Relaxed structures: I4/mmm XeF2(110) on I-42d CuInSe2(103)

3 cells of XeF2(110) on 1 of CuInSe2(103), with [1-10] along [010]; the film is strained by −0.5% and −0.9% in the plane and +0.6% along its normal. The learned potential PET-MAD placed the film on the substrate, for up to three pairs of terminations. DFT then relaxed up to 6 Å on each side of the interface, with the rest of the substrate held and the rest of the film rigid, and the same atoms of each slab alone.

The interface (14 Cu, 42 F, 14 In, 28 Se and 21 Xe atoms), relaxed in r2SCAN+rVV10:
119
Lattice="5.7861 0 0 -2.893 10.4423 0 0 0 56" pbc="T T F"
Se 4.511 4.413 6.831
Se 4.524 0.731 7.626
Cu 2.993 5.796 7.695
Cu 3.323 2.751 8.041
In 0.45 9.316 8.771
Se 1.503 6.925 8.947
In -0.106 4.821 9.068
Se 1.427 2.701 9.473
Cu 5.545 0.83 9.779
Se -1.619 9.345 10.339
Cu 2.996 7.281 10.83
Se -1.421 5.368 11.283
In 2.863 3.25 11.567
Se 4.518 1.246 11.953
In 0 9.687 12.389
Se 1.446 7.532 12.694
Cu 0 5.668 13.193
Se 1.272 3.658 13.595
Cu 0 1.649 13.997
Se -1.446 10.227 14.497
In 2.893 8.072 14.802
Se -1.272 6.063 15.204
In 2.893 4.053 15.606
Se 4.34 1.898 15.911
Cu 2.893 0.034 16.411
Se 1.272 8.467 16.813
Cu 0 6.458 17.215
Se 1.446 4.593 17.714
In 0 2.439 18.019
Se 1.621 0.429 18.421
In 2.893 8.862 18.824
Se -1.446 6.707 19.129
Cu 2.893 4.843 19.628
Se 4.165 2.834 20.03
Cu 2.893 0.824 20.432
Se 1.446 9.402 20.932
In 0 7.248 21.237
Se 1.621 5.238 21.639
In 0 3.229 22.041
Se 1.446 1.074 22.346
Cu 2.893 9.652 22.845
Se -1.621 7.643 23.247
Cu 2.888 5.653 23.634
Se 4.297 3.755 24.115
In 2.848 1.613 24.491
Se 1.537 9.987 24.803
In -0.054 7.961 25.319
Se 1.462 5.85 25.538
Cu -0.019 3.981 25.976
Se 1.173 1.911 26.474
Cu 2.9 10.203 26.735
Se -1.428 8.469 27.472
In 3.086 6.166 27.597
Se -1.021 4.308 28.099
In 2.655 2.902 28.411
Se 4.197 0.316 28.499
F 1.749 4.878 28.643
F -0.269 1.09 29.402
F 2.286 2.456 30.296
Xe -0.092 9.915 30.775
Xe 2.502 7.009 30.981
F -0.902 5.008 31.653
Xe -0.343 3.09 31.846
F 0.206 1.163 32.017
F -1.147 9.145 32.393
F 2.395 7.972 34.537
F -0.544 4.516 34.585
F 2.355 5.022 34.646
Xe 2.396 9.98 34.626
F 2.402 1.008 34.7
F 5.257 1.554 34.729
Xe 2.381 3.01 34.703
Xe -0.525 6.534 34.715
F -0.479 8.52 34.91
F 5.277 0.987 37.648
F 2.289 1.569 37.642
Xe -0.556 3.019 37.648
F 2.384 4.468 37.648
F -0.604 5.049 37.642
Xe 2.337 6.5 37.648
F -0.509 7.949 37.648
F 2.289 8.53 37.642
Xe -0.556 9.981 37.648
F 2.384 0.987 40.575
F 5.182 1.569 40.569
Xe 2.337 3.019 40.575
F -0.509 4.468 40.575
F 2.289 5.049 40.569
Xe -0.556 6.5 40.575
F 2.384 7.949 40.575
F -0.604 8.53 40.569
Xe 2.337 9.981 40.575
F 5.277 0.987 43.502
F 2.289 1.569 43.496
Xe -0.556 3.019 43.501
F 2.384 4.468 43.502
F -0.604 5.049 43.496
Xe 2.337 6.5 43.501
F -0.509 7.949 43.502
F 2.289 8.53 43.496
Xe -0.556 9.981 43.501
F 2.339 0.986 46.493
F 5.231 1.567 46.51
Xe 2.339 3.016 46.488
F -0.554 4.467 46.493
F 2.338 5.047 46.51
Xe -0.554 6.497 46.488
F 2.339 7.948 46.493
F -0.555 8.528 46.51
Xe 2.339 9.978 46.488
F 2.339 1.562 49.5
Xe -0.552 3.016 49.504
F -0.554 5.043 49.5
Xe 2.341 6.496 49.504
F 2.339 8.523 49.5
Xe -0.552 9.977 49.504
F 5.236 0.99 49.557
F 2.343 4.471 49.557
F -0.55 7.952 49.557

The strained slab of I4/mmm XeF2(110) alone (42 F and 21 Xe atoms), relaxed in r2SCAN+rVV10:
63
Lattice="5.7861 0 0 -2.893 10.4423 0 0 0 32" pbc="T T F"
F 5.105 0.938 7.114
F 2.207 1.48 7.127
Xe -0.681 2.946 7.119
F 2.209 4.412 7.119
F -0.684 4.964 7.118
Xe 2.208 6.426 7.121
F -0.682 7.9 7.125
F 2.208 8.434 7.124
Xe -0.679 9.907 7.14
F 2.201 0.938 10.101
F 5.089 1.492 10.098
Xe 2.2 2.955 10.1
F -0.692 4.426 10.095
F 2.198 4.971 10.096
Xe -0.693 6.433 10.104
F 2.201 7.904 10.094
F -0.692 8.448 10.102
Xe 2.191 9.917 10.09
F 5.134 0.932 13.075
F 2.147 1.514 13.068
Xe -0.699 2.964 13.074
F 2.241 4.413 13.075
F -0.746 4.994 13.068
Xe 2.194 6.445 13.074
F -0.652 7.894 13.075
F 2.147 8.475 13.068
Xe -0.699 9.926 13.074
F 2.241 0.932 16.001
F 5.04 1.514 15.995
Xe 2.194 2.964 16.001
F -0.652 4.413 16.001
F 2.147 4.994 15.995
Xe -0.699 6.445 16.001
F 2.241 7.894 16.001
F -0.746 8.475 15.995
Xe 2.194 9.926 16.001
F 5.134 0.932 18.928
F 2.147 1.514 18.922
Xe -0.699 2.964 18.927
F 2.241 4.413 18.928
F -0.746 4.994 18.922
Xe 2.194 6.445 18.927
F -0.652 7.894 18.928
F 2.147 8.475 18.922
Xe -0.699 9.926 18.927
F 2.196 0.931 21.92
F 5.089 1.512 21.936
Xe 2.197 2.961 21.914
F -0.697 4.412 21.92
F 2.196 4.992 21.936
Xe -0.697 6.442 21.914
F 2.196 7.893 21.92
F -0.698 8.473 21.936
Xe 2.197 9.923 21.914
F 2.196 1.507 24.926
Xe -0.695 2.961 24.93
F -0.697 4.988 24.926
Xe 2.198 6.441 24.93
F 2.196 8.468 24.926
Xe -0.694 9.922 24.93
F 5.094 0.935 24.983
F 2.201 4.416 24.983
F -0.692 7.897 24.983

The interface (14 Cu, 42 F, 14 In, 28 Se and 21 Xe atoms), relaxed in r2SCAN+rVV10:
119
Lattice="5.7861 0 0 -2.893 10.4423 0 0 0 56" pbc="T T F"
Se 1.65 6.345 6.714
Se 1.608 2.144 7.537
In 0.486 4.49 7.773
Se -1.49 8.426 8.441
In 0.384 0.287 8.767
Cu 2.697 6.506 8.813
Se 4.181 4.542 9.331
Cu 2.765 2.543 9.612
Se 4.184 0.664 10.322
In -0.015 8.8 10.531
Se 1.637 6.852 10.977
In -0.037 4.88 11.383
Se 1.446 2.746 11.657
Cu -0.003 0.86 12.133
Se -1.621 9.291 12.577
Cu 2.893 7.282 12.979
Se -1.446 5.418 13.478
In 2.893 3.263 13.783
Se 4.514 1.254 14.185
In 0 9.687 14.587
Se 1.446 7.532 14.893
Cu 0 5.668 15.392
Se 1.272 3.658 15.794
Cu 0 1.649 16.196
Se -1.446 10.227 16.696
In 2.893 8.072 17.001
Se -1.272 6.063 17.403
In 2.893 4.053 17.805
Se 4.34 1.898 18.11
Cu 2.893 0.034 18.609
Se 1.272 8.467 19.011
Cu 0 6.458 19.414
Se 1.446 4.593 19.913
In 0 2.439 20.218
Se 1.621 0.429 20.62
In 2.893 8.862 21.022
Se -1.446 6.707 21.327
Cu 2.893 4.843 21.827
Se 4.165 2.834 22.229
Cu 2.893 0.824 22.631
Se 1.446 9.402 23.13
In 0 7.248 23.435
Se 1.633 5.259 23.852
In -0.006 3.247 24.235
Se 1.442 1.091 24.516
Cu 2.923 9.663 25.036
Se -1.63 7.626 25.481
Cu 2.684 5.687 26.003
Se 4.291 3.827 26.28
In 2.801 1.683 26.676
Se 1.564 10.082 26.996
In 0.373 7.766 27.126
Cu 0.411 3.932 27.638
Se 1.624 5.866 28.122
Cu 0.142 0.44 28.574
Se 1.515 2.226 28.787
F -2.354 9.771 30.112
Xe 3.383 7.712 31.01
F 0.538 9.232 31.408
Xe 3.411 0.802 31.501
F 3.388 2.805 31.545
F 0.439 6.319 31.463
Xe 0.436 4.317 31.582
F 3.332 5.712 31.615
F 0.427 2.299 31.68
Xe 0.43 0.827 34.445
F 3.33 2.292 34.443
Xe 3.322 4.312 34.449
F 0.42 5.771 34.423
Xe 0.424 7.782 34.386
F -2.458 9.256 34.368
F 0.42 9.798 34.376
F 0.433 2.837 34.497
F 3.325 6.321 34.487
Xe 3.311 0.831 37.385
F 0.465 2.28 37.385
F 3.264 2.861 37.379
Xe 0.418 4.312 37.385
F 3.358 5.761 37.385
F 0.371 6.342 37.379
Xe 3.311 7.793 37.385
F 0.465 9.241 37.385
F -2.522 9.823 37.379
Xe 0.418 0.831 40.311
F 3.358 2.28 40.312
F 0.371 2.861 40.306
Xe 3.311 4.312 40.311
F 0.465 5.761 40.312
F 3.264 6.342 40.306
Xe 0.418 7.793 40.311
F -2.428 9.241 40.312
F 0.371 9.823 40.306
Xe 3.311 0.831 43.238
F 0.465 2.28 43.239
F 3.264 2.861 43.233
Xe 0.418 4.312 43.238
F 3.358 5.761 43.239
F 0.371 6.342 43.233
Xe 3.311 7.793 43.238
F 0.465 9.241 43.239
F -2.522 9.823 43.233
Xe 0.421 0.828 46.225
F 3.313 2.279 46.23
F 0.42 2.859 46.247
Xe 3.314 4.309 46.225
F 0.42 5.76 46.23
F 3.313 6.34 46.247
Xe 0.421 7.79 46.225
F -2.473 9.241 46.23
F 0.42 9.821 46.247
Xe 3.316 0.827 49.241
F 3.313 2.854 49.237
Xe 0.423 4.308 49.241
F 0.42 6.335 49.237
Xe 3.316 7.789 49.241
F -2.473 9.816 49.237
F 0.425 2.283 49.294
F 3.318 5.764 49.294
F 0.425 9.244 49.294
